Relaxed surfaces of Mg9Ni7Sn8 (F-43m)

Miller indices refer to the conventional cell with roughly a = 12.3 Å. A slab's termination, or an adsorbate's site, needn't be the most stable one. Unless it was free, the lattice is the bulk crystal's, which may come from another functional.

A (111) slab (18 Mg, 14 Ni and 16 Sn atoms), relaxed in r2SCAN with the first 24 atoms held:
48
Lattice="8.6986 0 0 -4.3493 7.5332 0 0 0 26.7952" pbc="T T F"
Sn 4.349 0.043 10.791
Sn 2.212 3.745 10.791
Sn 6.487 3.745 10.791
Sn 0 0 10.969
Ni 0 2.501 11.671
Ni 4.349 2.511 11.663
Ni -2.184 6.283 11.671
Ni 2.184 6.283 11.671
Mg 0 5.022 12.312
Mg 2.22 1.282 12.533
Mg 6.479 1.282 12.533
Mg 4.349 4.97 12.533
Sn 0 2.329 14.262
Sn 4.349 2.511 14.282
Sn -2.333 6.369 14.262
Sn 2.333 6.369 14.262
Ni 2.166 1.25 15.207
Ni 6.533 1.25 15.207
Mg 0 5.022 15.215
Ni 4.349 5.033 15.207
Mg 0 0 16.158
Mg 4.349 0.226 16.182
Mg 2.37 3.654 16.182
Mg 6.328 3.654 16.182
Mg 0 0 6.639
Sn 2.468 1.425 7.232
Sn 6.231 1.425 7.232
Sn 4.349 4.684 7.232
Sn 0 5.022 7.777
Ni 4.349 0.001 8.19
Ni -2.175 3.766 8.19
Ni 2.175 3.766 8.19
Mg 0 2.325 9.026
Mg -2.336 6.371 9.026
Mg 2.336 6.371 9.026
Mg 4.349 2.511 9.148
Sn 2.158 1.246 17.965
Sn 6.54 1.246 17.965
Sn 4.349 5.041 17.965
Sn 0 5.022 18.174
Ni 0 0 18.66
Ni 4.349 0.001 18.678
Ni 2.176 3.766 18.678
Ni 6.523 3.766 18.678
Mg 4.349 2.511 19.441
Mg 0 2.461 19.496
Mg -2.218 6.303 19.496
Mg 2.218 6.303 19.496

A (111) slab (18 Mg, 14 Ni and 16 Sn atoms), relaxed in r2SCAN with the first 24 atoms held:
48
Lattice="8.6986 0 0 -4.3493 7.5332 0 0 0 26.814" pbc="T T F"
Sn 2.333 1.347 10.632
Sn 6.366 1.347 10.632
Sn 4.349 4.84 10.632
Sn 0 5.022 10.651
Mg 0 0 11.584
Ni 4.349 0.011 11.576
Ni 2.184 3.761 11.576
Ni 6.515 3.761 11.576
Mg 4.349 2.511 12.527
Mg 0 2.737 12.552
Mg -1.979 6.165 12.552
Mg 1.979 6.165 12.552
Sn 4.349 0.043 14.262
Sn 2.212 3.745 14.262
Sn 6.487 3.745 14.262
Sn 0 0 14.441
Ni 0 2.501 15.143
Ni 4.349 2.511 15.135
Ni -2.184 6.283 15.143
Ni 2.184 6.283 15.143
Mg 0 5.022 15.783
Mg 2.22 1.282 16.004
Mg 6.479 1.282 16.004
Mg 4.349 4.97 16.004
Sn 0 2.542 7.32
Sn -2.148 6.262 7.32
Sn 2.148 6.262 7.32
Sn 4.349 2.511 7.371
Ni 2.184 1.261 8.035
Ni 6.514 1.261 8.035
Ni 0 5.022 8.039
Ni 4.349 5.011 8.035
Mg 0 0 8.716
Mg -2.146 3.783 8.941
Mg 2.146 3.783 8.941
Mg 0 7.5 8.941
Sn 4.349 2.511 17.677
Sn 0 2.429 17.807
Sn -2.246 6.319 17.807
Sn 2.246 6.319 17.807
Ni 2.16 1.247 18.539
Ni 6.539 1.247 18.539
Ni 4.349 5.039 18.539
Mg 0 5.022 19.085
Mg 0 0 19.444
Mg 4.349 0.386 19.552
Mg 2.509 3.574 19.552
Mg 6.19 3.574 19.552

A (110) slab (27 Mg, 21 Ni and 24 Sn atoms), relaxed in r2SCAN with the first 24 atoms held:
72
Lattice="8.6986 0 0 0 12.3017 0 0 0 25.3889" pbc="T T F"
Sn 4.349 4.501 11.547
Mg 4.349 7.827 11.509
Ni 2.184 3.075 11.696
Ni 6.515 3.075 11.696
Sn 0 4.639 11.668
Mg 0 7.657 11.66
Ni 2.166 9.226 11.714
Ni 6.533 9.226 11.714
Sn 4.349 10.79 11.742
Mg 4.349 1.506 11.75
Mg 0 1.676 11.901
Sn 0 10.652 11.863
Ni 4.349 0 13.88
Sn 2.212 1.512 13.88
Sn 6.487 1.512 13.88
Mg 1.979 4.475 13.88
Mg 6.72 4.475 13.88
Ni 0 6.164 13.88
Mg 4.349 6.151 13.88
Sn 2.017 7.8 13.88
Sn 6.682 7.8 13.88
Mg 2.22 10.796 13.88
Mg 6.479 10.796 13.88
Ni 0 12.289 13.88
Mg 0 1.616 7.015
Sn 0 10.633 7.104
Mg 4.349 1.516 7.322
Mg 0 7.736 7.436
Sn 4.349 10.719 7.384
Ni 2.171 3.177 7.513
Ni 6.528 3.177 7.513
Sn 0 4.517 7.492
Sn 4.349 4.492 7.498
Mg 4.349 7.766 7.474
Ni 2.17 9.362 7.495
Ni 6.529 9.362 7.495
Mg 0 0.024 9.416
Ni 4.349 0.012 9.464
Sn 2.328 1.67 9.538
Sn 6.37 1.67 9.538
Ni 4.349 6.144 9.471
Ni 0 6.16 9.477
Sn 2.156 7.704 9.503
Sn 6.543 7.704 9.503
Mg 2.148 4.693 9.593
Mg 6.551 4.693 9.593
Mg 2.339 10.679 9.606
Mg 6.36 10.679 9.606
Mg 4.349 1.538 15.933
Sn 0 10.712 15.912
Mg 0 7.699 16.018
Sn 4.349 10.793 16.006
Mg 0 1.508 16.057
Ni 2.164 3.043 16.109
Ni 6.535 3.043 16.109
Sn 0 4.613 16.08
Ni 2.147 9.236 16.09
Ni 6.552 9.236 16.09
Sn 4.349 4.515 16.22
Mg 4.349 7.887 16.151
Ni 4.349 0.069 18.003
Mg 2.136 10.933 18.001
Mg 6.563 10.933 18.001
Ni 0 6.262 18.057
Ni 4.349 6.262 18.067
Sn 2.159 7.607 18.112
Sn 6.54 7.607 18.112
Mg 2.125 4.661 18.193
Mg 6.574 4.661 18.193
Sn 2.477 1.67 18.254
Sn 6.221 1.67 18.254
Mg 0 0.698 19.213

A (331) slab (36 Mg, 28 Ni and 32 Sn atoms), relaxed in r2SCAN with the first 40 atoms held:
96
Lattice="8.6986 0 0 4.3493 18.9582 0 0 0 25.0631" pbc="T T F"
Ni 4.349 7.97 10.466
Ni 8.699 7.982 10.463
Ni 6.515 17.459 10.454
Ni 10.882 17.459 10.454
Mg 2.13 6.517 10.809
Mg 6.569 6.517 10.809
Mg 4.349 15.944 10.867
Mg 8.699 16.144 10.975
Sn 2.333 3.601 11.496
Sn 6.366 3.601 11.496
Sn 4.349 13.005 11.551
Sn 8.699 12.899 11.701
Ni 4.349 2.008 11.871
Mg 8.699 1.996 11.874
Ni 6.533 11.477 11.883
Ni 10.864 11.477 11.883
Mg 4.349 10.068 12.005
Mg 8.699 9.937 12.19
Mg 2.37 0.364 12.259
Mg 6.328 0.364 12.259
Sn 4.349 6.84 12.804
Sn 8.699 7.002 12.891
Sn 6.487 16.438 12.938
Sn 10.91 16.438 12.938
Ni 2.184 5.486 13.276
Ni 6.515 5.486 13.276
Ni 4.349 14.967 13.285
Ni 8.699 14.954 13.288
Mg 6.479 13.501 13.631
Mg 10.918 13.501 13.631
Mg 4.349 3.97 13.689
Mg 8.699 4.171 13.797
Sn 6.682 10.586 14.318
Sn 10.715 10.586 14.318
Sn 4.349 1.032 14.374
Sn 8.699 0.925 14.523
Mg 4.349 8.98 14.696
Ni 8.699 8.993 14.693
Ni 6.515 18.461 14.705
Ni 10.882 18.461 14.705
Sn 8.699 11.658 7.175
Sn 2.181 2.417 7.491
Sn 6.515 2.418 7.489
Sn 4.35 11.877 7.67
Mg 8.7 14.467 7.724
Ni 4.349 1.143 7.806
Ni 8.697 1.134 7.814
Ni 6.52 10.617 7.849
Ni 10.877 10.617 7.849
Mg 6.582 18.48 8.024
Mg 10.814 18.481 8.024
Mg 4.349 8.985 8.109
Mg 8.699 8.957 8.076
Sn 8.699 5.991 8.811
Sn 6.287 15.559 8.78
Sn 11.113 15.56 8.778
Sn 4.349 5.94 8.893
Ni 2.188 4.524 9.056
Ni 6.508 4.525 9.056
Ni 4.349 13.95 9.122
Mg 8.697 3.18 9.269
Mg 4.349 3.039 9.435
Mg 6.666 12.592 9.488
Mg 10.732 12.592 9.489
Sn 4.35 18.801 9.978
Sn 4.349 0.02 10.083
Sn 6.543 9.495 10.117
Sn 10.854 9.496 10.117
Mg 4.349 16.92 14.932
Mg 1.999 7.384 15.005
Mg 6.699 7.384 15.005
Mg 8.697 16.966 15.023
Sn 8.699 13.747 15.594
Sn 2.186 4.495 15.821
Sn 6.513 4.495 15.82
Sn 4.35 13.925 15.804
Ni 8.698 3.044 15.977
Ni 4.349 3.081 15.981
Ni 6.515 12.534 15.974
Ni 10.881 12.535 15.974
Mg 2.232 1.608 16.39
Mg 6.464 1.607 16.39
Mg 8.697 10.938 16.486
Mg 4.346 11.089 16.656
Sn 8.699 8.025 17.167
Mg 6.718 14.963 17.218
Mg 10.679 14.964 17.218
Sn 6.087 17.819 17.201
Sn 11.314 17.819 17.202
Ni 4.35 16.028 17.291
Ni 2.18 6.669 17.362
Ni 6.518 6.669 17.362
Sn 4.351 8.041 17.432
Mg 4.349 5.17 17.601
Mg 8.698 5.161 17.586
Mg 8.7 17.602 18.175

A (100) slab (18 Mg, 14 Ni and 16 Sn atoms), relaxed in r2SCAN with the first 24 atoms held:
48
Lattice="8.6986 0 0 0 8.6986 0 0 0 25.1288" pbc="T T F"
Mg 0 2.37 10.129
Mg 0 6.328 10.129
Sn 2.333 0 10.156
Sn 6.366 0 10.156
Mg 4.349 2.22 10.299
Sn 2.212 4.349 10.293
Sn 6.487 4.349 10.293
Mg 4.349 6.479 10.299
Mg 0 0 11.805
Ni 4.349 0 11.792
Ni 0 4.349 11.818
Ni 4.349 4.349 11.805
Sn 4.349 2.212 13.317
Mg 2.22 4.349 13.311
Mg 6.479 4.349 13.311
Sn 4.349 6.487 13.317
Mg 2.37 0 13.481
Mg 6.328 0 13.481
Sn 0 2.333 13.454
Sn 0 6.366 13.454
Ni 2.166 2.184 14.88
Ni 6.533 2.184 14.88
Ni 2.166 6.515 14.88
Ni 6.533 6.515 14.88
Mg 2.452 0 7.2
Mg 6.246 0 7.2
Sn 0 1.876 7.296
Mg 1.84 4.349 7.311
Mg 6.859 4.349 7.311
Sn 0 6.822 7.296
Sn 4.349 2.448 7.367
Sn 4.349 6.251 7.367
Ni 2.179 2.164 8.649
Ni 6.52 2.164 8.649
Ni 2.179 6.534 8.649
Ni 6.52 6.534 8.649
Mg 4.349 2.068 16.25
Sn 2.112 4.349 16.338
Sn 6.587 4.349 16.338
Mg 4.349 6.63 16.25
Mg 0 2.142 16.396
Mg 0 6.557 16.396
Sn 2.163 0 16.463
Sn 6.536 0 16.463
Ni 0 0 17.729
Ni 4.349 0 17.726
Ni 0 4.349 17.683
Mg 4.349 4.349 18.345
